Relaxed structures: Pm-3m LaPd3(110) on Pnnm CrB4(001)

4 cells of LaPd3(110) on 4 of CrB4(001), with [1-11] along [110]; the film is strained by +4.5% and −0.8% in the plane and −1.2% along its normal. The learned potential PET-MAD placed the film on the substrate, for up to three pairs of terminations. DFT then relaxed up to 6 Å on each side of the interface, with the rest of the substrate held and the rest of the film rigid, and the same atoms of each slab alone.

The interface (112 B, 28 Cr, 16 La and 48 Pd atoms), relaxed in r2SCAN+rVV10:
204
Lattice="4.7061 5.4516 0 -9.4122 10.9032 0 0 0 33.6" pbc="T T F"
B -0.994 1.749 6.732
B 1.001 3.704 6.729
B -5.7 7.2 6.732
B -0.994 7.2 6.732
B -3.705 9.155 6.729
B 1.001 9.155 6.729
B -5.7 12.652 6.732
B -3.705 14.607 6.729
Cr 0.002 0 6.754
B 0.652 2.087 6.807
B -0.65 3.367 6.81
Cr -4.705 5.452 6.754
Cr 0.002 5.452 6.754
B -4.054 7.538 6.807
B 0.652 7.538 6.807
B -5.357 8.819 6.81
B -0.65 8.819 6.81
Cr -4.705 10.903 6.754
B -4.054 12.99 6.807
B -5.357 14.271 6.81
B -1.282 4.471 8.008
B 3.425 4.471 8.008
B -3.085 4.74 7.98
B 1.622 4.74 7.98
B -1.624 6.162 7.973
B 3.082 6.162 7.973
B -3.423 6.433 8.008
B 1.283 6.433 8.008
B -5.988 9.923 8.008
B -1.282 9.923 8.008
B -7.791 10.192 7.98
B -3.084 10.192 7.98
B -6.33 11.614 7.973
B -1.624 11.614 7.973
B -8.129 11.884 8.008
B -3.423 11.884 8.008
Cr -2.351 2.726 8.061
Cr -7.057 8.177 8.061
Cr -2.351 8.177 8.061
Cr -7.057 13.629 8.061
Cr 0.001 0.001 9.468
B -1.078 1.735 9.454
B 0.756 2.022 9.453
B -0.756 3.431 9.453
B 1.079 3.717 9.453
Cr -4.705 5.452 9.468
Cr 0.001 5.453 9.468
B -5.784 7.187 9.454
B -1.078 7.187 9.454
B -3.95 7.473 9.453
B 0.756 7.473 9.453
B -5.462 8.882 9.453
B -0.756 8.882 9.453
B -3.627 9.169 9.453
B 1.079 9.169 9.453
Cr -4.705 10.904 9.468
B -5.784 12.638 9.454
B -3.95 12.925 9.453
B -5.462 14.334 9.453
B -3.627 14.62 9.453
Cr -2.353 2.726 10.86
Cr 2.353 2.726 10.86
B -1.292 4.47 10.86
B 3.414 4.47 10.86
B -3.121 4.734 10.86
B 1.585 4.734 10.86
B -1.585 6.169 10.86
B 3.121 6.169 10.86
B -3.414 6.434 10.86
B 1.292 6.434 10.86
Cr -7.059 8.177 10.86
Cr -2.353 8.177 10.86
B -5.998 9.921 10.86
B -1.292 9.921 10.86
B -7.827 10.186 10.86
B -3.121 10.186 10.86
B -6.291 11.621 10.86
B -1.585 11.621 10.86
B -8.12 11.885 10.86
B -3.414 11.885 10.86
B -1.075 1.737 12.29
B 0.767 2 12.286
B -0.776 3.451 12.289
B 1.066 3.711 12.293
Cr -0.005 5.449 12.282
Cr -4.702 5.457 12.274
Cr 4.702 5.45 12.267
B -5.774 7.19 12.282
B -1.073 7.184 12.292
B -3.934 7.452 12.283
B 0.768 7.456 12.282
B -5.476 8.904 12.28
B -0.767 8.899 12.287
B -3.644 9.162 12.271
B 1.073 9.172 12.289
Cr -4.705 10.909 12.255
B -5.781 12.64 12.295
B -3.946 12.92 12.271
B -5.478 14.344 12.282
B -3.64 14.623 12.287
Cr 2.344 2.717 13.709
B 3.422 4.454 13.706
B 1.597 4.742 13.742
B 3.084 6.146 13.728
B -3.448 6.448 13.748
B 1.291 6.427 13.721
Cr -7.059 8.184 13.692
Cr -2.347 8.178 13.677
Cr 2.347 8.181 13.685
B -6.022 9.941 13.711
B -1.294 9.924 13.731
B -7.828 10.19 13.747
B -3.078 10.208 13.682
B -1.597 11.606 13.724
B -8.123 11.877 13.733
B -3.415 11.897 13.675
B -1.271 4.458 13.755
B -3.087 4.776 13.757
B -1.627 6.137 13.765
B -6.301 11.626 13.768
B 0.659 7.531 14.943
B -5.357 8.835 14.897
Cr -4.647 10.893 14.945
B 0.628 2.054 14.973
Cr 4.676 5.43 14.986
Cr 0.009 5.478 15.046
B -0.683 8.828 15.004
B -3.7 9.174 14.972
B 0.997 9.193 15.027
Cr -0.018 10.907 15.041
B -3.981 12.948 15.041
B -1.064 1.69 15.11
B -0.714 3.385 15.066
B 1.055 3.701 15.09
B -5.77 7.202 15.089
B -1.067 7.183 15.054
B -4.021 7.533 15.061
B -5.699 12.627 15.139
B -5.404 14.32 15.09
B -3.654 14.657 15.146
Pd 2.214 8.151 16.487
Pd -2.658 12.018 16.551
Pd 2.774 4.278 16.679
Pd -7.78 10.56 16.868
Pd -0.445 7.655 17.022
Pd 0.166 3.796 17.082
Pd -4.741 7.011 17.103
Pd -5.397 11.437 17.157
La -3.026 9.393 17.811
La -2.074 5.453 17.901
La -0.613 1.134 18.095
Pd -0.131 10.015 18.106
La -4.318 13.794 18.134
Pd 1.218 5.98 18.23
Pd -6.038 8.995 18.295
Pd -7.322 13.024 18.269
Pd -2.081 11.873 19.411
Pd 1.923 8.461 19.476
Pd 0.008 3.682 19.733
Pd 3.091 4.398 19.685
Pd -3.878 7.148 19.659
Pd -1.11 7.773 19.659
Pd -8.016 10.568 19.709
Pd -4.877 11.219 19.76
Pd -1.935 5.387 21.002
Pd -3.006 9.519 20.99
La -0.125 10.181 21.033
Pd -0.744 1.315 21.083
La 1.001 6.115 21.054
La -5.968 8.803 21.09
La -7.18 12.919 21.107
Pd -4.221 13.626 21.09
Pd 0.172 3.72 22.535
Pd 3.105 4.391 22.532
Pd -3.954 7.117 22.532
Pd -1.004 7.809 22.535
Pd 1.929 8.48 22.532
Pd -8.063 10.534 22.535
Pd -5.13 11.205 22.532
Pd -2.181 11.897 22.535
La -0.718 1.331 23.952
La -1.894 5.42 23.952
La -3.07 9.508 23.952
La -4.247 13.597 23.952
Pd 1.049 6.098 24.058
Pd -6.01 8.824 24.058
Pd -0.127 10.187 24.058
Pd -7.187 12.912 24.058
Pd 0.222 3.737 25.529
Pd 3.057 4.375 25.523
Pd -4.003 7.101 25.523
Pd -0.955 7.826 25.529
Pd 1.88 8.463 25.523
Pd -8.014 10.552 25.529
Pd -5.179 11.189 25.523
Pd -2.131 11.915 25.529
Pd -0.714 1.328 26.709
Pd -1.891 5.417 26.709
Pd -3.067 9.505 26.709
Pd -4.244 13.594 26.709
La 1.053 6.104 26.907
La -6.006 8.83 26.907
La -0.124 10.193 26.907
La -7.183 12.919 26.907

The strained slab of Pm-3m LaPd3(110) alone (16 La and 48 Pd atoms), relaxed in r2SCAN+rVV10:
64
Lattice="4.7061 5.4516 0 -9.4122 10.9032 0 0 0 23.04" pbc="T T F"
Pd 0.255 3.717 6.548
Pd 2.934 4.39 6.548
Pd -4.126 7.115 6.548
Pd -0.948 7.805 6.546
Pd 1.732 8.479 6.55
Pd -8.008 10.531 6.547
Pd -5.328 11.205 6.55
Pd -2.099 11.893 6.548
La -0.774 1.333 7.591
La -1.944 5.412 7.594
La -3.127 9.509 7.593
La -4.297 13.588 7.593
Pd 0.994 6.098 7.777
Pd -6.066 8.823 7.777
Pd -0.183 10.186 7.777
Pd -7.242 12.912 7.777
Pd 0.062 3.71 9.256
Pd 3.109 4.397 9.255
Pd -3.95 7.122 9.256
Pd -1.114 7.798 9.255
Pd 1.933 8.485 9.256
Pd -8.173 10.524 9.255
Pd -5.126 11.21 9.256
Pd -2.29 11.887 9.256
Pd -0.767 1.327 10.636
Pd -1.944 5.417 10.637
La 0.997 6.097 10.621
La -6.062 8.823 10.622
Pd -3.12 9.505 10.636
La -0.18 10.186 10.62
La -7.239 12.912 10.62
Pd -4.297 13.594 10.637
Pd 0.12 3.718 12.107
Pd 3.053 4.389 12.104
Pd -4.006 7.115 12.104
Pd -1.056 7.807 12.107
Pd 1.877 8.477 12.104
Pd -8.116 10.532 12.107
Pd -5.183 11.203 12.104
Pd -2.233 11.895 12.107
La -0.77 1.329 13.524
La -1.946 5.418 13.524
La -3.123 9.506 13.524
La -4.299 13.595 13.524
Pd 0.997 6.096 13.631
Pd -6.062 8.822 13.631
Pd -0.18 10.185 13.631
Pd -7.239 12.911 13.631
Pd 0.17 3.735 15.102
Pd 3.004 4.373 15.095
Pd -4.055 7.099 15.095
Pd -1.007 7.824 15.102
Pd 1.828 8.461 15.095
Pd -8.066 10.55 15.102
Pd -5.231 11.187 15.095
Pd -2.184 11.913 15.102
Pd -0.766 1.326 16.282
Pd -1.943 5.415 16.282
Pd -3.119 9.503 16.282
Pd -4.296 13.592 16.282
La 1 6.102 16.479
La -6.059 8.828 16.479
La -0.176 10.191 16.479
La -7.235 12.917 16.479

The interface (112 B, 28 Cr, 16 La and 48 Pd atoms), relaxed in r2SCAN+rVV10:
204
Lattice="4.7061 5.4516 0 -9.4122 10.9032 0 0 0 34.56" pbc="T T F"
Cr 0.002 0 7.002
B -0.994 1.749 6.98
B 1.001 3.704 6.976
Cr -4.705 5.452 7.002
Cr 0.002 5.452 7.002
B -5.7 7.2 6.98
B -0.994 7.2 6.98
B -3.705 9.155 6.976
B 1.001 9.155 6.976
Cr -4.705 10.903 7.002
B -5.7 12.652 6.98
B -3.705 14.607 6.976
B 0.652 2.087 7.055
B -0.65 3.367 7.057
B -4.054 7.538 7.055
B 0.652 7.538 7.055
B -5.357 8.819 7.057
B -0.65 8.819 7.057
B -4.054 12.99 7.055
B -5.357 14.271 7.057
B -3.085 4.74 8.227
B 1.622 4.74 8.227
B -1.624 6.162 8.221
B 3.082 6.162 8.221
B -7.791 10.192 8.227
B -3.084 10.192 8.227
B -6.33 11.614 8.221
B -1.624 11.614 8.221
Cr -2.351 2.726 8.309
B -1.282 4.471 8.255
B 3.425 4.471 8.255
B -3.423 6.433 8.255
B 1.283 6.433 8.255
Cr -7.057 8.177 8.309
Cr -2.351 8.177 8.309
B -5.988 9.923 8.255
B -1.282 9.923 8.255
B -8.129 11.884 8.255
B -3.423 11.884 8.255
Cr -7.057 13.629 8.309
Cr 0.001 0.001 9.715
B -1.078 1.735 9.701
B 0.756 2.022 9.7
B -0.756 3.431 9.701
B 1.079 3.717 9.701
Cr -4.705 5.452 9.715
Cr 0.001 5.453 9.715
B -5.784 7.187 9.701
B -1.078 7.187 9.701
B -3.95 7.473 9.7
B 0.756 7.473 9.7
B -5.462 8.882 9.701
B -0.756 8.882 9.701
B -3.627 9.169 9.701
B 1.079 9.169 9.701
Cr -4.705 10.904 9.715
B -5.784 12.638 9.701
B -3.95 12.925 9.7
B -5.462 14.334 9.701
B -3.627 14.62 9.701
Cr -2.353 2.726 11.108
Cr 2.353 2.726 11.108
B -1.292 4.47 11.108
B 3.414 4.47 11.108
B -3.121 4.734 11.108
B 1.585 4.734 11.108
B -1.585 6.169 11.108
B 3.121 6.169 11.108
B -3.414 6.434 11.108
B 1.292 6.434 11.108
Cr -7.059 8.177 11.108
Cr -2.353 8.177 11.108
B -5.998 9.921 11.108
B -1.292 9.921 11.108
B -7.827 10.186 11.108
B -3.121 10.186 11.108
B -6.291 11.621 11.108
B -1.585 11.621 11.108
B -8.12 11.885 11.108
B -3.414 11.885 11.108
B -1.081 1.728 12.548
B 0.763 2.005 12.533
B -0.765 3.44 12.523
B 1.074 3.717 12.537
Cr 0.004 5.449 12.506
Cr -4.708 5.453 12.497
Cr 4.703 5.452 12.528
B -5.775 7.194 12.526
B -1.063 7.19 12.525
B 0.775 7.448 12.52
B -3.937 7.461 12.518
B -5.469 8.902 12.531
B -0.771 8.901 12.514
B -3.629 9.17 12.54
B 1.064 9.16 12.522
Cr -4.704 10.903 12.526
B -3.939 12.911 12.54
B -5.478 14.353 12.55
B -5.777 12.639 12.556
B -3.634 14.624 12.552
B -1.311 4.477 13.93
B -3.106 4.745 13.949
B -3.405 6.427 13.927
Cr -2.337 8.173 13.925
Cr 2.331 8.177 13.917
B -1.293 9.927 13.948
Cr 2.347 2.721 13.971
B 3.421 4.472 14.002
B 1.612 4.746 14.005
B -1.609 6.157 13.961
B 3.089 6.156 14.022
B 1.283 6.426 13.979
Cr -7.053 8.188 13.953
B -5.985 9.93 13.985
B -7.801 10.211 14.03
B -3.093 10.189 13.993
B -6.31 11.602 14.031
B -1.607 11.614 13.96
B -8.129 11.883 13.985
B -3.417 11.882 13.969
B 0.606 2.1 15.166
B -0.684 3.397 15.189
Cr -0.028 5.418 15.209
Cr -4.702 5.471 15.184
B -4.016 7.487 15.224
B -5.305 8.83 15.175
B -0.69 8.831 15.202
Cr -0.016 0.033 15.305
B 1.007 3.735 15.349
B -5.717 7.198 15.339
B -1.015 7.155 15.329
B 0.692 7.507 15.259
B 1 9.205 15.304
Cr -4.665 10.873 15.297
B -4.015 12.985 15.279
B -5.41 14.274 15.298
B -3.713 14.634 15.331
B -1.068 1.737 15.417
B -3.623 9.149 15.424
B -5.708 12.62 15.351
Pd -2.2 11.464 16.62
Pd -2.322 3.043 16.684
Pd -2.429 7.733 16.754
Pd -4.654 12.275 17.414
Pd -4.933 14.961 17.36
Pd -0.817 1.147 17.745
La -6.655 8.787 17.676
Pd -3.907 9.697 17.745
La -7.502 13.013 17.673
La 0.879 5.987 17.843
Pd -2.05 5.376 17.884
La -0.315 10.004 17.982
Pd -4.222 7.139 19.212
Pd -0.171 3.616 19.303
Pd -2.494 11.805 19.345
Pd 2.72 4.345 19.401
Pd -1.255 7.718 19.362
Pd 1.671 8.376 19.36
Pd -8.37 10.569 19.459
Pd -5.689 11.068 19.501
Pd -6.364 8.669 20.729
Pd -7.526 12.914 20.742
La -4.584 13.504 20.706
La -1.026 1.269 20.822
La -2.224 5.367 20.796
Pd 0.73 6.014 20.751
La -3.435 9.431 20.751
Pd -0.47 10.157 20.788
Pd -0.173 3.645 22.239
Pd 2.769 4.327 22.239
Pd -4.29 7.053 22.239
Pd -1.349 7.734 22.239
Pd 1.592 8.415 22.239
Pd -8.408 10.46 22.239
Pd -5.467 11.141 22.239
Pd -2.526 11.823 22.239
Pd -1.027 1.269 23.738
Pd -2.203 5.358 23.738
La 0.71 6.021 23.664
La -6.349 8.746 23.664
Pd -3.38 9.446 23.738
La -0.467 10.109 23.664
La -7.526 12.835 23.664
Pd -4.556 13.535 23.738
Pd 2.863 4.341 25.053
Pd -4.197 7.066 25.053
Pd 1.686 8.429 25.053
Pd -5.373 11.155 25.053
Pd -0.238 3.632 25.21
Pd -1.415 7.72 25.21
Pd -8.474 10.446 25.21
Pd -2.591 11.809 25.21
Pd 0.539 6.037 26.443
Pd -6.521 8.763 26.443
Pd -0.638 10.126 26.443
Pd -7.697 12.852 26.443
La -2.328 5.383 26.756
La 3.555 6.746 26.756
La -3.504 9.471 26.756
La -4.681 13.56 26.756
Pd 2.16 4.293 27.628
Pd -4.899 7.019 27.628
Pd 0.984 8.381 27.628
Pd -6.075 11.107 27.628

The strained slab of Pm-3m LaPd3(110) alone (16 La and 48 Pd atoms), relaxed in r2SCAN+rVV10:
64
Lattice="4.7061 5.4516 0 -9.4122 10.9032 0 0 0 24" pbc="T T F"
Pd -2.379 10.864 6.551
Pd -2.094 3.139 6.773
Pd -2.274 8.126 7.079
Pd -5.125 14.801 7.252
La -6.787 8.563 7.404
La 0.87 6.141 7.54
La -0.04 10.078 7.451
Pd -4.373 12.283 7.54
La -7.466 12.882 7.627
Pd -0.857 1.069 7.782
Pd -1.976 5.572 7.798
Pd -4.37 9.548 7.782
Pd -0.142 3.67 8.95
Pd -4.211 7.047 9.032
Pd 2.588 4.367 9.21
Pd 1.693 8.419 9.242
Pd -8.426 10.485 9.212
Pd -2.202 11.715 9.171
Pd -0.988 7.739 9.291
Pd -5.859 11.095 9.373
Pd -6.275 8.639 10.475
La -3.294 9.408 10.512
Pd -0.318 10.139 10.541
La -4.552 13.482 10.477
La -1.017 1.278 10.643
La -2.145 5.375 10.636
Pd 0.779 5.992 10.553
Pd -7.577 12.93 10.553
Pd -0.1 3.639 12.052
Pd 2.841 4.321 12.052
Pd -4.218 7.046 12.052
Pd -1.277 7.728 12.052
Pd 1.665 8.409 12.052
Pd -8.336 10.454 12.052
Pd -5.395 11.135 12.052
Pd -2.453 11.816 12.052
La 0.782 6.014 13.477
La -6.277 8.74 13.477
La -0.395 10.103 13.477
La -7.454 12.829 13.477
Pd -0.954 1.263 13.551
Pd -2.131 5.351 13.551
Pd -3.307 9.44 13.551
Pd -4.484 13.529 13.551
Pd 2.935 4.334 14.866
Pd -4.124 7.06 14.866
Pd 1.758 8.423 14.866
Pd -5.301 11.149 14.866
Pd -0.166 3.625 15.023
Pd -1.342 7.714 15.023
Pd -8.402 10.44 15.023
Pd -2.519 11.803 15.023
Pd 0.611 6.031 16.256
Pd -6.448 8.757 16.256
Pd -0.565 10.12 16.256
Pd -7.625 12.846 16.256
La -1.079 1.288 16.569
La -2.255 5.376 16.569
La -3.432 9.465 16.569
La -4.608 13.554 16.569
Pd 2.233 4.287 17.441
Pd -4.827 7.012 17.441
Pd 1.056 8.375 17.441
Pd -6.003 11.101 17.441

The interface (112 B, 28 Cr, 16 La and 48 Pd atoms), relaxed in r2SCAN+rVV10:
204
Lattice="4.7061 5.4516 0 -9.4122 10.9032 0 0 0 33.6" pbc="T T F"
Cr 0.002 0 6.609
B -0.994 1.749 6.588
B 1.001 3.704 6.584
Cr -4.705 5.452 6.609
Cr 0.002 5.452 6.609
B -5.7 7.2 6.588
B -0.994 7.2 6.588
B -3.705 9.155 6.584
B 1.001 9.155 6.584
Cr -4.705 10.903 6.609
B -5.7 12.652 6.588
B -3.705 14.607 6.584
B 0.652 2.087 6.662
B -0.65 3.367 6.665
B -4.054 7.538 6.662
B 0.652 7.538 6.662
B -5.357 8.819 6.665
B -0.65 8.819 6.665
B -4.054 12.99 6.662
B -5.357 14.271 6.665
B -3.085 4.74 7.835
B 1.622 4.74 7.835
B -1.624 6.162 7.828
B 3.082 6.162 7.828
B -7.791 10.192 7.835
B -3.084 10.192 7.835
B -6.33 11.614 7.828
B -1.624 11.614 7.828
Cr -2.351 2.726 7.916
B -1.282 4.471 7.863
B 3.425 4.471 7.863
B -3.423 6.433 7.863
B 1.283 6.433 7.863
Cr -7.057 8.177 7.916
Cr -2.351 8.177 7.916
B -5.988 9.923 7.863
B -1.282 9.923 7.863
B -8.129 11.884 7.863
B -3.423 11.884 7.863
Cr -7.057 13.629 7.916
Cr 0.001 0.001 9.323
B -1.078 1.735 9.309
B 0.756 2.022 9.308
B -0.756 3.431 9.308
B 1.079 3.717 9.308
Cr -4.705 5.452 9.323
Cr 0.001 5.453 9.323
B -5.784 7.187 9.309
B -1.078 7.187 9.309
B -3.95 7.473 9.308
B 0.756 7.473 9.308
B -5.462 8.882 9.308
B -0.756 8.882 9.308
B -3.627 9.169 9.308
B 1.079 9.169 9.308
Cr -4.705 10.904 9.323
B -5.784 12.638 9.309
B -3.95 12.925 9.308
B -5.462 14.334 9.308
B -3.627 14.62 9.308
Cr -2.353 2.726 10.715
Cr 2.353 2.726 10.715
B -1.292 4.47 10.715
B 3.414 4.47 10.715
B -3.121 4.734 10.715
B 1.585 4.734 10.715
B -1.585 6.169 10.715
B 3.121 6.169 10.715
B -3.414 6.434 10.715
B 1.292 6.434 10.715
Cr -7.059 8.177 10.715
Cr -2.353 8.177 10.715
B -5.998 9.921 10.715
B -1.292 9.921 10.715
B -7.827 10.186 10.715
B -3.121 10.186 10.715
B -6.291 11.621 10.715
B -1.585 11.621 10.715
B -8.12 11.885 10.715
B -3.414 11.885 10.715
Cr 0.001 0.006 12.12
B -1.075 1.736 12.146
B 0.772 2.005 12.142
B -0.773 3.45 12.141
B 1.068 3.719 12.143
Cr -0.002 5.454 12.125
B -5.779 7.193 12.14
B -3.948 7.46 12.124
B 0.766 7.452 12.148
B -5.481 8.909 12.136
B -0.777 8.899 12.138
B -3.64 9.17 12.134
B 1.057 9.162 12.142
Cr -4.704 10.909 12.114
Cr -0.003 10.904 12.11
B -5.772 12.644 12.135
B -3.931 12.917 12.132
B -5.466 14.357 12.132
B -1.075 7.188 12.153
B -3.626 14.63 12.157
Cr -7.043 8.188 13.521
Cr -2.372 8.173 13.549
Cr 2.336 8.178 13.55
B -1.323 4.48 13.569
B 3.425 4.494 13.591
B -3.123 4.741 13.603
B 1.612 4.76 13.604
B -1.611 6.167 13.623
B 3.092 6.166 13.61
B -3.428 6.416 13.575
B 1.266 6.44 13.609
B -5.989 9.929 13.591
B -1.291 9.928 13.563
B -7.794 10.201 13.628
B -3.087 10.209 13.571
B -6.307 11.618 13.592
B -1.606 11.616 13.581
B -8.104 11.882 13.589
B -3.398 11.906 13.55
Cr -7.037 13.642 13.56
B -4.112 7.582 14.677
B 0.675 2.078 14.816
B -0.677 3.368 14.782
Cr -4.671 10.93 14.802
B -5.299 14.279 14.773
Cr 0.005 0.046 14.878
B 0.983 3.699 14.877
Cr -0.017 5.418 14.87
B 0.672 7.514 14.949
B -5.388 8.876 14.912
B -0.756 8.864 14.92
B 0.961 9.169 14.894
Cr -0.021 10.89 14.873
B -5.686 12.671 14.881
B -3.976 12.98 14.864
B -1.028 1.731 14.951
B -5.748 7.174 14.98
B -1.048 7.194 14.976
B -3.631 9.211 14.99
B -3.616 14.681 15.077
Pd -2.129 10.186 16.427
Pd -2.346 13.541 16.377
La 2.735 4.281 16.952
Pd -0.193 6.554 16.978
La -2.313 3.11 17.12
La -3.312 7.285 17.131
Pd -8.099 10.56 17.093
La -5.06 11.228 17.287
Pd 0.015 10.268 18.375
Pd -0.413 1.289 18.566
Pd -4.178 13.703 18.566
Pd -5.83 8.86 18.681
Pd -7.046 12.93 18.659
Pd -1.888 5.475 18.795
Pd 1.598 6.23 18.875
Pd -3.124 9.542 18.856
La -2.012 11.944 19.918
Pd 3.298 4.364 20.027
La -0.795 7.93 20.029
Pd -2.618 3.175 20.115
La 0.327 3.808 20.056
Pd -3.807 7.147 20.066
La -7.936 10.545 20.123
Pd -5.002 11.331 20.081
Pd -0.632 1.403 21.442
Pd 0.042 10.274 21.448
Pd -1.712 5.524 21.547
Pd -5.809 8.873 21.496
Pd -7.05 12.987 21.521
Pd -4.079 13.63 21.495
Pd 1.164 6.184 21.568
Pd -2.865 9.591 21.565
La -2.613 3.105 23.029
Pd 0.328 3.788 22.973
La 3.27 4.468 23.029
La -3.79 7.194 23.029
Pd -0.849 7.877 22.973
Pd -7.908 10.603 22.973
La -4.966 11.282 23.029
Pd -2.025 11.966 22.973
Pd -0.484 1.414 24.347
Pd -1.661 5.503 24.347
Pd 1.148 6.162 24.349
Pd -5.912 8.887 24.349
Pd -2.837 9.591 24.347
Pd -0.029 10.25 24.349
Pd -7.088 12.976 24.349
Pd -4.014 13.68 24.347
Pd -2.611 3.103 25.871
Pd 3.272 4.466 25.871
Pd -3.788 7.192 25.871
Pd -4.964 11.281 25.871
La 0.328 3.785 26.052
La -0.848 7.874 26.052
La -7.908 10.6 26.052
La -2.025 11.963 26.052
Pd -0.674 1.376 27.063
Pd -1.851 5.465 27.063
Pd 1.328 6.19 27.067
Pd -5.731 8.915 27.067
Pd -3.027 9.553 27.063
Pd 0.152 10.278 27.067
Pd -6.907 13.004 27.067
Pd -4.204 13.642 27.063

The strained slab of Pm-3m LaPd3(110) alone (16 La and 48 Pd atoms), relaxed in r2SCAN+rVV10:
64
Lattice="4.7061 5.4516 0 -9.4122 10.9032 0 0 0 23.04" pbc="T T F"
La -2.652 3.234 6.594
La 3.231 4.597 6.594
La -3.829 7.323 6.594
La -5.005 11.411 6.594
Pd 0.288 3.913 6.75
Pd -0.888 8.001 6.75
Pd -7.947 10.727 6.75
Pd -2.065 12.09 6.75
Pd -0.618 1.506 7.923
Pd -1.795 5.595 7.923
Pd 1.196 6.32 7.921
Pd -5.863 9.046 7.921
Pd -2.971 9.684 7.923
Pd 0.019 10.409 7.921
Pd -7.04 13.134 7.921
Pd -4.148 13.773 7.923
Pd -2.652 3.231 9.414
Pd 3.231 4.594 9.414
Pd -3.829 7.32 9.414
Pd -5.005 11.409 9.414
La 0.289 3.913 9.528
La -0.887 8.002 9.528
La -7.947 10.728 9.528
La -2.064 12.091 9.528
Pd -0.622 1.52 10.894
Pd -1.799 5.608 10.894
Pd 1.199 6.306 10.894
Pd -5.86 9.032 10.894
Pd -2.975 9.697 10.894
Pd 0.023 10.395 10.894
Pd -7.036 13.12 10.894
Pd -4.152 13.786 10.894
La -2.654 3.231 12.432
Pd 0.287 3.914 12.376
La 3.229 4.594 12.432
La -3.83 7.319 12.432
Pd -0.889 8.002 12.376
Pd -7.949 10.728 12.376
La -5.007 11.408 12.432
Pd -2.066 12.091 12.376
Pd -0.525 1.54 13.749
Pd -1.701 5.628 13.749
Pd -2.878 9.717 13.749
Pd -4.054 13.806 13.749
Pd 1.107 6.287 13.752
Pd -5.952 9.013 13.752
Pd -0.07 10.376 13.752
Pd -7.129 13.102 13.752
Pd -2.652 3.229 15.274
Pd 3.231 4.592 15.274
Pd -3.828 7.318 15.274
Pd -5.005 11.406 15.274
La 0.287 3.911 15.455
La -0.889 8 15.455
La -7.948 10.725 15.455
La -2.066 12.088 15.455
Pd -0.715 1.502 16.465
Pd -1.892 5.59 16.465
Pd 1.288 6.315 16.47
Pd -5.771 9.041 16.47
Pd -3.068 9.679 16.465
Pd 0.111 10.404 16.47
Pd -6.948 13.13 16.47
Pd -4.245 13.768 16.465
